Relaxed structures from a DFT study of a Ge vacancy near the interface of SiO2 on Si0.75Ge0.25(001) strained to Si

They can include metastable forms and reference structures, such as a clean host or a free molecule. Learned potentials proposed many of the starting structures, and made any amorphous part.

A periodic cell (Ge39H12O138Si226, charge -1, net moment 1 μB), relaxed in HSE06:
415
Lattice="10.8886 10.8886 0 -10.8886 10.8886 0 0.5327 0.1803 30.2467" pbc="T T T"
O -8.081 8.188 0.198
O 2.812 8.195 0.184
O -2.565 2.702 0.299
O -2.577 13.598 0.287
Si 1.658 7.099 0.63
Si 1.65 17.98 0.636
Si -6.957 9.311 0.665
Si 3.934 9.315 0.66
Si -9.604 12.158 0.733
Si 1.273 12.171 0.748
Si -6.477 15.017 0.66
Si 4.39 15.008 0.663
Si -3.427 7.385 0.818
Si -1.738 9.123 0.791
Si 7.242 12.447 0.796
Si -3.651 12.454 0.798
Si -3.44 18.262 0.805
Si -1.746 19.993 0.778
Si -1.446 3.773 0.872
Si -1.463 14.667 0.875
Si 2.825 5.424 1.88
Si 2.79 16.297 1.895
Si -2.558 5.523 2.012
Si -5.312 8.204 1.983
Si 0.097 8.208 1.999
Si 5.575 8.199 1.978
Si -8.073 10.915 2.005
Si 2.816 10.922 1.998
Si -2.584 16.406 2.015
Si 0.08 19.079 2.004
Si 8.283 10.838 2.129
Si -2.607 10.861 2.139
Si -5.22 13.655 2.084
Si 5.671 13.657 2.073
Si 0.059 2.604 2.2
Si 0.029 13.494 2.214
Si 1.513 4.067 3.34
Si 4.2 6.781 3.298
Si 4.195 12.304 3.341
Si 4.193 17.656 3.28
Si -3.894 4.147 3.414
Si -1.175 6.809 3.411
Si -9.427 9.539 3.366
Si 6.843 9.54 3.445
Si -4.043 9.56 3.446
Si 1.469 9.553 3.373
Si -6.688 12.294 3.353
Si -3.914 15.038 3.436
Si 1.449 14.964 3.379
Si -1.214 17.692 3.419
Si 9.612 12.166 3.531
Si -1.299 12.188 3.567
Si -2.591 8.189 4.733
Si 2.871 8.181 4.691
Si -8.014 13.65 4.749
Si 2.852 13.654 4.735
Si 2.848 19.032 4.671
Si -2.573 2.76 4.791
Ge 0.177 5.422 4.792
Ge -5.395 10.925 4.829
Ge 5.499 10.927 4.799
Si -2.613 13.657 4.84
Ge -5.368 16.339 4.79
Ge 5.531 16.335 4.757
Si -2.618 19.054 4.763
Ge 0.117 10.829 4.856
Ge 0.047 16.283 4.852
Ge 0.114 21.7 4.852
Si -6.743 9.468 6.135
Si -1.205 4.057 6.178
Ge -3.94 6.828 6.158
Ge 1.585 6.826 6.19
Ge 6.904 6.837 6.224
Si -1.275 9.479 6.205
Si 4.145 9.529 6.157
Ge -9.374 12.264 6.163
Ge -3.984 12.317 6.242
Ge 1.483 12.308 6.174
Ge 6.93 12.307 6.181
Si -6.706 14.97 6.204
Si 4.183 14.971 6.163
Ge 1.502 17.705 6.153
Si -1.291 20.363 6.204
Si -1.382 14.977 6.329
Si -2.563 5.421 7.521
Si -5.35 8.18 7.532
Si 0.13 8.161 7.54
Si -8.08 10.797 7.519
Si 2.832 10.901 7.537
Si 8.3 10.903 7.55
Si 0.055 18.999 7.547
Si 0.152 2.739 7.566
Si 2.973 5.495 7.64
Si 5.509 8.227 7.568
Si -2.601 10.878 7.562
Si -5.391 13.647 7.637
Si 0.074 13.633 7.583
Si 5.547 13.657 7.551
Si 2.854 16.324 7.552
Si -2.841 16.281 7.773
Si -6.744 12.184 8.835
Si 1.573 4.067 8.885
Si -1.213 6.781 8.875
Si -3.967 9.508 8.894
Si 1.492 9.526 8.884
Si 6.928 9.558 8.888
Si -1.298 12.281 8.931
Si 4.183 12.289 8.869
Si 9.655 12.272 8.908
Si 1.488 14.96 8.902
Si 6.965 14.968 8.891
Si -1.323 17.668 8.912
Si 4.195 17.708 8.906
Si 1.442 20.348 8.882
Si 4.399 6.802 9.065
Si -4.353 14.974 9.323
Si -2.576 8.139 10.211
Si 2.907 8.212 10.238
Si 8.235 8.158 10.25
Si -7.93 13.615 10.236
Ge 0.168 5.405 10.255
Ge -5.359 10.888 10.261
Ge 0.101 10.876 10.28
Ge 5.534 10.933 10.262
Si -2.666 13.628 10.333
Si 2.87 13.634 10.266
Si 8.316 13.639 10.288
Ge 0.074 16.288 10.271
Ge 5.582 16.323 10.275
Si 2.832 19.061 10.276
Ge 0.118 21.745 10.276
Si -6.253 14.938 11.299
Ge 6.718 6.706 11.422
Ge 1.61 6.779 11.634
Si -1.243 9.434 11.618
Si 9.587 9.474 11.622
Ge -9.311 12.255 11.64
Si -1.197 4.068 11.672
Ge -3.9 6.815 11.683
Si -6.724 9.541 11.658
Si 4.17 9.592 11.669
Ge -3.956 12.208 11.737
Ge 1.523 12.267 11.671
Ge 6.904 12.317 11.702
Si -1.281 14.954 11.7
Si 4.219 14.958 11.674
Ge 1.489 17.662 11.675
Si 3.191 5.387 12.803
Si 5.608 8.242 12.904
Si 0.206 2.725 12.995
Si 0.117 8.082 12.971
Si -5.332 8.216 12.976
Si -2.61 10.739 12.994
Si 8.262 10.843 12.974
Si 0.13 13.614 13.024
Si -2.659 16.369 12.973
Si 0.03 19 12.993
Si -2.526 5.42 13.068
Si -8.02 10.883 13.105
Si 2.865 10.918 13.115
Si -5.317 13.655 13.082
Si 5.535 13.684 13.15
Si 2.908 16.306 13.057
Si 1.736 4.058 14.21
Si -1.259 12.153 14.227
Si 9.659 12.2 14.219
Si 4.331 6.881 14.267
Si 1.453 9.431 14.294
Si 4.262 17.767 14.349
Si 1.423 20.316 14.291
Si -1.197 6.792 14.44
Si -3.989 9.475 14.413
Si 6.897 9.53 14.369
Si 1.548 14.93 14.388
Si -3.892 15.012 14.43
Si -1.302 17.678 14.421
Si -6.683 12.299 14.492
Si 4.18 12.316 14.542
Si 6.989 15.028 14.471
Ge 0.336 5.388 15.628
Si 2.858 8.125 15.628
Si 0.033 10.743 15.569
Si 10.911 10.753 15.566
Si -2.502 13.531 15.643
Si 8.397 13.546 15.652
Ge 0.182 16.312 15.75
Si 2.813 19.049 15.68
Ge -5.111 5.744 15.818
Ge 5.799 5.741 15.779
Si -2.595 8.174 15.786
Si 8.254 8.213 15.766
Si 3.068 2.974 15.869
Ge -5.284 10.91 15.85
Ge 5.6 10.915 15.853
Si 3.014 13.858 15.933
O -9.801 11.731 16.333
O 1.074 11.76 16.32
Si -0.746 3.649 16.833
Si -0.81 14.512 16.921
Si 4.238 4.606 17.021
Si 1.847 6.556 17.04
Si 3.991 9.589 17.034
Si -1.467 9.744 17.049
Si 9.408 9.748 17.041
Si -6.903 9.616 17.059
Si -3.573 12.052 17.1
Si 7.315 12.057 17.101
Si 4.208 15.493 17.054
Si 1.806 17.458 17.075
Si 0.826 2.03 17.399
O 2.327 2.654 17.356
Si 0.804 12.908 17.429
O 2.312 13.517 17.435
Ge -3.937 7.163 17.495
Ge 6.938 7.172 17.477
O 3.051 5.594 17.598
O -2.508 10.901 17.595
O 8.38 10.911 17.603
O 3.018 16.49 17.608
H 3.025 10.499 17.706
H -7.823 10.543 17.77
H -1.143 4.163 18.157
O 1.084 7.184 18.336
O -5.841 14.87 18.289
H -1.264 14.889 18.271
O 5.037 14.89 18.323
O -0.889 8.959 18.37
O -4.061 12.908 18.403
O 6.81 12.913 18.397
O 1.095 18.097 18.394
O -0.895 19.851 18.36
Si -5.533 8.57 18.593
Si 5.343 8.564 18.593
O 0.323 1.33 18.769
O 0.296 12.159 18.771
O -3.308 4.458 19.135
Si -0.239 7.67 19.111
Si -4.555 14.297 19.064
Si 6.334 14.301 19.073
O -3.33 15.365 19.142
Si -0.256 18.572 19.125
O -1.288 6.427 19.193
O -1.295 17.319 19.183
Si -2.861 6.014 19.375
O -4.947 9.863 19.443
O 5.928 9.862 19.436
Si -2.873 16.919 19.363
O -6.122 7.551 19.749
O 4.755 7.553 19.757
Si 0.03 1.295 20.348
Si 0.032 12.159 20.356
O 0.208 8.162 20.587
O -5.054 14.002 20.558
O 5.849 14.003 20.571
O 0.165 19.066 20.607
O -1.551 12.1 20.744
O 9.332 12.116 20.723
O 0.66 2.642 20.943
Si -5.245 10.423 20.934
Si 5.638 10.431 20.926
O -10.196 10.816 20.93
O 0.702 10.802 20.95
O 0.675 13.516 20.916
O -3.125 6.303 20.967
O -6.24 11.69 20.993
O 4.642 11.697 20.986
O -3.132 17.216 20.956
O -7.634 13.875 21.223
O 3.264 13.889 21.227
Si -6.308 7.688 21.355
Si 4.579 7.697 21.363
Si -6.174 13.247 21.429
Si 4.718 13.251 21.433
O 7.036 10.926 21.538
Si 0.05 9.446 21.553
O -3.847 10.909 21.556
Si 0.039 20.361 21.56
O 1.607 4.99 21.665
O 3.063 7.285 21.736
O 1.595 15.876 21.657
O 3.062 18.164 21.716
Si 1.796 3.371 21.811
O -5.951 9.218 21.765
O 4.937 9.229 21.766
O -1.537 9.702 21.778
O 9.347 9.739 21.805
Si -2.289 11.133 21.825
Si 8.59 11.167 21.818
Si 1.794 14.257 21.799
O -5.339 6.708 22.187
O 5.551 6.721 22.195
Si -3.854 6.122 22.405
Si -3.851 17.022 22.397
Si 2.349 6.103 22.572
Si 2.339 16.992 22.559
O -3.914 4.57 22.879
O -3.911 15.467 22.863
O 0.753 9.167 22.97
O -5.674 13.435 22.958
O 5.214 13.428 22.965
O 0.762 20.085 22.968
O 1.569 2.837 23.314
O -2.136 11.777 23.291
O 8.728 11.833 23.276
O 1.554 13.72 23.3
O 3.487 5.277 23.371
O 3.471 16.17 23.37
O -3.15 6.965 23.598
O 1.346 17.636 23.65
O -3.138 17.857 23.589
O 1.357 6.732 23.673
Si -4.685 14.394 23.806
Si 6.193 14.391 23.821
H 1.981 14.145 24.047
H 2.004 3.261 24.057
Si 0.663 8.1 24.172
Si 0.668 19.008 24.161
O -0.858 7.764 24.519
O -0.855 18.684 24.511
O -3.668 13.445 24.621
Si -2.796 12.089 24.722
Si 8.087 12.101 24.724
O 7.199 13.449 24.656
Si 3.932 5.119 24.903
Si -2.3 7.237 24.948
O -5.555 15.219 24.895
O 5.315 15.223 24.898
Si 3.915 16.013 24.902
Si -2.289 18.133 24.938
O -3.717 10.822 25.18
O 7.185 10.816 25.17
O 1.371 8.701 25.474
O 1.387 19.592 25.465
O 2.744 4.227 25.564
O 4.081 6.567 25.583
O 2.729 15.121 25.565
O 4.067 17.46 25.582
O -1.572 12.35 25.742
O 9.32 12.356 25.737
O -2.165 5.843 25.777
O -2.135 16.736 25.757
O -2.944 8.389 25.897
O 7.944 8.382 25.896
O -5.458 8.837 25.984
O 5.433 8.84 25.985
Si -4.017 9.573 26.175
Si 6.877 9.571 26.17
H -8.04 10.642 26.154
H 2.841 10.639 26.151
O 0.753 2.707 26.411
O 0.754 13.588 26.405
Si -6.355 7.667 26.676
Si 4.538 7.668 26.676
Si -8.748 9.467 26.671
Si 2.136 9.464 26.673
Si -0.743 2.249 26.876
Si 2.027 3.588 26.865
Si -0.742 13.136 26.873
Si 2.025 14.47 26.865
O -1.543 3.624 27.222
Si -1.927 5.204 27.246
O -1.536 14.516 27.213
Si -1.915 16.097 27.229
O -7.666 8.4 27.281
O 3.222 8.398 27.276
O -7.773 13.536 27.592
O 3.117 13.528 27.584
O -3.983 10.2 27.675
O 6.915 10.203 27.668
O -5.591 15.053 27.674
O 5.294 15.051 27.679
O 1.611 4.798 27.837
O -5.506 6.844 27.793
O 5.382 6.846 27.798
O 1.065 9.956 27.785
O 1.064 20.845 27.778
O 1.609 15.669 27.85
O -0.707 16.926 27.949
O -0.715 6.036 27.955
O -5.536 12.349 28.018
O 5.355 12.347 28.012
O -3.291 16.278 28.047
O -3.297 5.38 28.078
O -0.559 12.078 28.093
O 10.329 12.074 28.09
Si -6.326 13.732 28.278
Si 4.561 13.726 28.276
Si -4.867 16.349 28.351
Si 6.011 16.348 28.361
Si 0.569 5.539 28.819
Si 0.124 10.784 28.81
Si 11.01 10.776 28.806
Si -4.749 11.132 28.756
Si 6.148 11.133 28.75
Si 0.568 16.425 28.822
O 9.917 9.759 29.446
O 1.376 6.73 29.549
O -0.972 9.774 29.457
O 1.381 17.617 29.546
H -3.176 7.321 29.631
O -5.793 10.2 29.571
O 5.109 10.201 29.57
H -3.186 18.199 29.618
O -3.683 11.832 29.737
O 7.216 11.838 29.726
O 0.009 4.464 29.873
O -6.489 14.049 29.856
O 4.395 14.035 29.855
O -0.001 15.365 29.886
H 2.384 2.396 30.02
O -5.104 16.257 29.956
O 5.745 16.266 29.962
O -9.926 11.26 30.09
O 0.97 11.274 30.088
H 2.359 13.324 30.05

A periodic cell (Ge39H12O138Si226, charge -2), relaxed in HSE06:
415
Lattice="10.8886 10.8886 0 -10.8886 10.8886 0 0.5327 0.1803 30.2467" pbc="T T T"
O -8.064 8.193 0.19
O 2.799 8.218 0.179
O -2.589 2.738 0.284
O -2.573 13.609 0.28
Si 1.65 7.117 0.629
Si 1.66 17.993 0.633
Si 1.282 1.285 0.731
Si -6.954 9.325 0.669
Si 3.924 9.334 0.661
Si -6.48 15.027 0.664
Si 4.391 15.018 0.669
Si -3.444 7.422 0.832
Si -1.743 9.147 0.806
Si 1.267 12.196 0.762
Si -3.65 12.47 0.8
Si 7.237 12.468 0.792
Si -3.44 18.277 0.803
Si -1.743 20.007 0.776
Si -1.465 3.799 0.867
Si -1.466 14.681 0.878
Si 2.818 5.44 1.872
Si 2.796 16.311 1.899
Si -2.58 5.548 2.009
Si -5.313 8.249 2.018
Si 0.089 8.223 2.004
Si 5.57 8.217 1.969
Si -8.071 10.931 1.999
Si 2.808 10.94 2.005
Si -2.585 16.421 2.013
Si 0.091 19.095 1.992
Si 8.286 10.864 2.114
Si -5.218 13.671 2.085
Si 5.663 13.664 2.082
Si 0.043 2.622 2.186
Si -2.61 10.887 2.156
Si 0.015 13.511 2.231
Si 1.497 4.084 3.324
Si -6.691 6.789 3.288
Si 4.196 6.795 3.291
Si -6.686 12.305 3.348
Si -3.902 4.159 3.418
Si -1.204 6.835 3.412
Si -9.422 9.555 3.362
Si 1.456 9.574 3.377
Si 6.845 9.567 3.421
Si 4.187 12.312 3.356
Si 1.454 14.979 3.382
Si -3.915 15.058 3.439
Si -1.196 17.706 3.402
Si -4.05 9.618 3.489
Si 9.611 12.181 3.528
Si -1.319 12.218 3.596
Si -8.022 8.176 4.675
Si 2.855 8.191 4.68
Si -8.024 13.66 4.72
Si -2.602 19.085 4.718
Si -2.583 2.763 4.793
Ge 0.141 5.429 4.769
Ge 5.517 5.471 4.788
Si -2.6 8.226 4.754
Ge 5.494 10.924 4.799
Si 2.842 13.66 4.751
Ge 0.061 16.305 4.849
Ge 5.529 16.349 4.767
Ge 0.12 21.718 4.848
Ge 0.105 10.849 4.866
Ge -5.38 11.013 4.889
Si -2.623 13.698 4.873
Si -6.734 9.513 6.144
Ge 1.529 17.724 6.143
Si -1.219 4.063 6.178
Ge -3.948 6.85 6.167
Ge 1.521 6.852 6.151
Si -1.304 9.536 6.234
Si 4.142 9.519 6.153
Ge -9.37 12.283 6.156
Ge 1.467 12.317 6.2
Ge 6.93 12.296 6.184
Si -6.726 14.968 6.173
Si 4.184 14.975 6.17
Ge -3.933 17.748 6.172
Si -1.278 20.367 6.189
Si -1.377 15.034 6.336
Ge -4.029 12.468 6.354
Si -2.574 5.43 7.523
Si 2.882 5.475 7.54
Si -5.349 8.212 7.541
Si 0.102 8.184 7.539
Si 5.512 8.183 7.524
Si -8.046 10.861 7.534
Si 2.826 10.885 7.538
Si 8.291 10.873 7.549
Si 0.107 19.035 7.533
Si 0.132 2.732 7.562
Si -2.625 10.96 7.591
Si 5.546 13.648 7.552
Si 0.05 13.657 7.596
Si 2.861 16.335 7.556
Si -5.396 13.894 7.791
Si -2.838 16.328 7.767
Si -6.724 12.28 8.844
Si 1.547 4.061 8.879
Si 4.446 6.593 8.904
Si -1.229 6.794 8.877
Si 1.519 9.48 8.895
Si 6.924 9.499 8.88
Si -3.976 9.554 8.904
Si 4.187 12.266 8.867
Si 9.641 12.252 8.902
Si 1.497 14.963 8.903
Si 6.96 14.966 8.89
Si -1.264 17.685 8.858
Si 4.2 17.725 8.908
Si 1.476 20.389 8.875
Si -1.366 12.382 8.988
Si -4.638 15.583 9.574
Ge 0.145 5.401 10.249
Si 2.979 8.076 10.189
Si -2.588 8.164 10.209
Ge 5.54 10.889 10.245
Si -2.595 19.019 10.229
Ge -5.363 10.946 10.267
Ge 0.091 10.89 10.256
Si -7.983 13.614 10.274
Si 2.879 13.62 10.259
Si 8.306 13.623 10.283
Si -2.806 13.845 10.312
Ge 0.084 16.294 10.267
Ge 5.582 16.328 10.272
Si 2.843 19.083 10.278
Ge 0.112 21.737 10.278
Si -6.378 14.932 11.403
Ge -3.934 17.414 11.408
Ge 1.602 6.754 11.632
Si -1.251 9.457 11.613
Si 4.209 9.486 11.626
Si -1.287 20.344 11.618
Si -1.212 4.057 11.67
Ge -3.904 6.826 11.679
Si -6.717 9.572 11.655
Ge -9.346 12.245 11.654
Ge 1.557 12.221 11.661
Ge -3.96 12.294 11.722
Ge 6.9 12.283 11.689
Si -1.236 14.919 11.704
Si 4.226 14.948 11.665
Ge 1.505 17.665 11.667
Si 5.638 8.073 12.814
Si 3.105 5.342 12.873
Si 0.109 8.083 12.95
Si 0.168 2.704 13.011
Si -5.334 8.232 12.971
Si -2.625 10.783 12.967
Si 8.253 10.802 12.962
Si 0.175 13.578 13.017
Si 2.921 16.301 13.049
Si 0.049 18.991 13
Si -2.537 5.417 13.06
Si 2.903 10.844 13.079
Si -8.023 10.891 13.116
Si -5.361 13.655 13.121
Si 5.538 13.66 13.134
Si -2.536 16.32 13.051
Si -1.246 12.148 14.222
Si 9.631 12.167 14.222
Si 1.674 4.029 14.267
Si 4.322 6.833 14.263
Si 1.458 9.408 14.282
Si 6.896 9.424 14.304
Si 4.268 17.767 14.341
Si 1.435 20.312 14.297
Si -1.202 6.789 14.43
Si -3.986 9.497 14.396
Si 1.577 14.907 14.38
Si -3.885 14.994 14.441
Si -6.694 12.291 14.531
Si 4.196 12.269 14.517
Si 6.985 15.011 14.459
Si -1.239 17.667 14.469
Si 2.864 8.104 15.617
Si 0.039 10.726 15.559
Si 10.909 10.74 15.567
Si 8.384 13.528 15.649
Ge 0.296 5.385 15.665
Si -2.494 13.514 15.651
Si 2.816 19.033 15.687
Ge -5.11 5.732 15.806
Ge 5.8 5.716 15.787
Si -2.601 8.178 15.766
Si 8.266 8.19 15.766
Ge 5.622 10.847 15.801
Ge 0.222 16.278 15.768
Si 3.042 2.954 15.9
Ge -5.285 10.898 15.865
Si 3.039 13.823 15.92
O -9.817 11.731 16.339
O 1.081 11.735 16.319
Si -0.775 3.636 16.855
Si -0.799 14.489 16.929
Si 4.231 4.588 17.027
Si 1.846 6.544 17.043
Si 3.999 9.57 17.016
Si -1.464 9.729 17.041
Si 9.409 9.734 17.039
Si 4.219 15.471 17.046
Si -6.899 9.596 17.068
Si -3.566 12.036 17.105
Si 7.31 12.025 17.081
Si 1.823 17.435 17.086
Si 0.806 2.023 17.41
O 2.309 2.641 17.396
Si 0.82 12.887 17.424
O 2.33 13.491 17.423
Ge -3.933 7.152 17.479
Ge 6.938 7.157 17.475
O 3.049 5.584 17.606
O -2.498 10.887 17.603
O 8.384 10.898 17.608
O 3.037 16.468 17.617
H 3.051 10.503 17.683
H -7.82 10.521 17.783
H -1.188 4.101 18.191
O 1.096 7.184 18.344
O -5.846 14.853 18.298
H -1.242 14.868 18.284
O 5.041 14.875 18.322
O -0.891 8.94 18.365
O -4.054 12.894 18.411
O 6.789 12.883 18.375
O 1.106 18.076 18.404
O -0.892 19.831 18.356
Si -5.526 8.553 18.593
Si 5.343 8.553 18.585
O 0.299 1.316 18.776
O 0.322 12.144 18.775
O -3.309 4.438 19.129
Si -0.239 7.655 19.106
Si -4.554 14.283 19.066
Si 6.338 14.275 19.06
O -3.33 15.353 19.147
Si -0.252 18.554 19.122
O -1.283 6.407 19.188
O -1.292 17.301 19.185
Si -2.861 5.997 19.359
O -4.939 9.845 19.447
O 5.92 9.852 19.437
Si -2.873 16.908 19.361
O -6.112 7.536 19.756
O 4.75 7.545 19.753
Si 0.018 1.283 20.354
Si 0.044 12.147 20.356
O 0.197 8.147 20.588
O -5.053 13.99 20.562
O 5.863 13.974 20.563
O 0.161 19.051 20.607
O -1.541 12.091 20.74
O 9.321 12.105 20.732
Si -5.24 10.413 20.933
Si 5.63 10.417 20.926
O -10.206 10.804 20.932
O 0.685 13.501 20.926
O 0.653 2.625 20.956
O -3.129 6.29 20.953
O 0.706 10.786 20.953
O -6.238 11.677 20.996
O 4.635 11.684 20.995
O -3.13 17.209 20.956
O -7.637 13.858 21.226
O 3.275 13.889 21.221
Si -6.302 7.679 21.358
Si 4.573 7.685 21.356
Si -6.175 13.235 21.43
Si 4.725 13.24 21.429
O 7.028 10.909 21.546
Si 0.048 9.432 21.552
O -3.844 10.909 21.555
Si 0.032 20.347 21.558
O 1.603 4.974 21.674
O 3.058 7.269 21.731
O 1.6 15.867 21.66
O 3.066 18.16 21.721
Si 1.794 3.355 21.817
O -5.943 9.209 21.769
O 4.926 9.217 21.766
O -1.538 9.696 21.782
O 9.339 9.723 21.806
Si -2.284 11.13 21.822
Si 8.582 11.151 21.823
Si 1.806 14.249 21.8
O -5.335 6.7 22.194
O 5.548 6.712 22.19
Si -3.847 6.116 22.396
Si -3.853 17.017 22.394
Si 2.348 6.09 22.574
Si 2.341 16.987 22.56
O -3.906 4.566 22.876
O -3.914 15.463 22.862
O 0.752 9.153 22.969
O -5.677 13.428 22.96
O 5.22 13.425 22.962
O 0.758 20.076 22.966
O 1.573 2.823 23.323
O -2.131 11.779 23.286
O 8.726 11.816 23.28
O 1.578 13.712 23.302
O 3.49 5.269 23.371
O 3.474 16.169 23.371
O -3.135 6.963 23.582
O 1.343 17.629 23.648
O -3.145 17.854 23.59
O 1.362 6.723 23.678
Si -4.687 14.39 23.805
Si 6.197 14.39 23.817
H 1.998 14.146 24.049
H 2.002 3.256 24.065
Si 0.667 8.092 24.175
Si 0.664 19 24.16
O -0.851 7.754 24.53
O -0.86 18.679 24.509
O -3.666 13.444 24.616
Si -2.79 12.091 24.717
Si 8.09 12.099 24.727
O 7.204 13.448 24.653
Si 3.934 5.119 24.904
Si -2.301 7.234 24.942
O -5.555 15.214 24.897
O 5.321 15.222 24.894
Si 3.923 16.015 24.902
Si -2.295 18.132 24.938
O -3.71 10.824 25.176
O 7.185 10.82 25.18
O 1.377 8.703 25.471
O 1.383 19.584 25.462
O 2.743 4.235 25.57
O 4.087 6.569 25.577
O 2.735 15.128 25.567
O 4.082 17.463 25.579
O -1.565 12.358 25.734
O 9.326 12.361 25.733
O -2.181 5.84 25.77
O -2.139 16.737 25.759
O -2.947 8.39 25.886
O 7.94 8.384 25.896
O -5.457 8.847 25.987
O 5.43 8.845 25.986
H -8.04 10.637 26.138
Si -4.013 9.578 26.174
Si 6.875 9.574 26.177
H 2.841 10.639 26.161
O 0.753 2.72 26.415
O 0.758 13.596 26.401
Si -6.35 7.672 26.677
Si 4.538 7.669 26.676
Si -8.749 9.466 26.664
Si 2.133 9.463 26.678
Si -0.742 2.257 26.876
Si 2.03 3.596 26.873
Si -0.738 13.143 26.87
Si 2.027 14.478 26.867
O -1.548 3.629 27.218
Si -1.928 5.21 27.242
O -1.533 14.521 27.209
Si -1.913 16.102 27.233
O -7.667 8.401 27.275
O 3.22 8.394 27.275
O -7.769 13.54 27.591
O 3.119 13.538 27.587
O -3.973 10.209 27.671
O 6.909 10.205 27.674
O -5.588 15.056 27.673
O 5.298 15.063 27.677
O 1.618 4.804 27.848
O 5.385 6.849 27.794
O -5.501 6.853 27.794
O 1.057 9.954 27.785
O 1.609 15.678 27.847
O 1.063 20.853 27.766
O -0.707 6.046 27.929
O -0.704 16.931 27.948
O -5.532 12.354 28.019
O 5.359 12.359 28.001
O -3.288 16.281 28.049
O -3.29 5.393 28.084
O -0.555 12.084 28.084
O 10.331 12.082 28.088
Si -6.323 13.737 28.282
Si 4.565 13.738 28.276
Si -4.865 16.352 28.353
Si 6.016 16.357 28.366
Si 0.567 5.556 28.815
Si 0.129 10.796 28.813
Si 11.014 10.784 28.803
Si -4.739 11.139 28.759
Si 6.142 11.146 28.751
Si 0.572 16.434 28.826
O 9.921 9.768 29.439
O 1.368 6.753 29.541
O -0.97 9.799 29.471
O 1.39 17.626 29.541
H -3.219 7.379 29.646
O -5.779 10.201 29.57
O 5.092 10.223 29.566
H -3.179 18.216 29.613
O -3.673 11.842 29.735
O 7.209 11.855 29.723
O -0.01 4.49 29.867
O 4.401 14.046 29.854
O -6.487 14.056 29.857
O 0.003 15.373 29.887
H 2.377 2.415 30.017
O -5.106 16.265 29.955
O 5.751 16.273 29.965
O -9.912 11.268 30.078
O 0.992 11.3 30.07
H 2.352 13.369 30.085
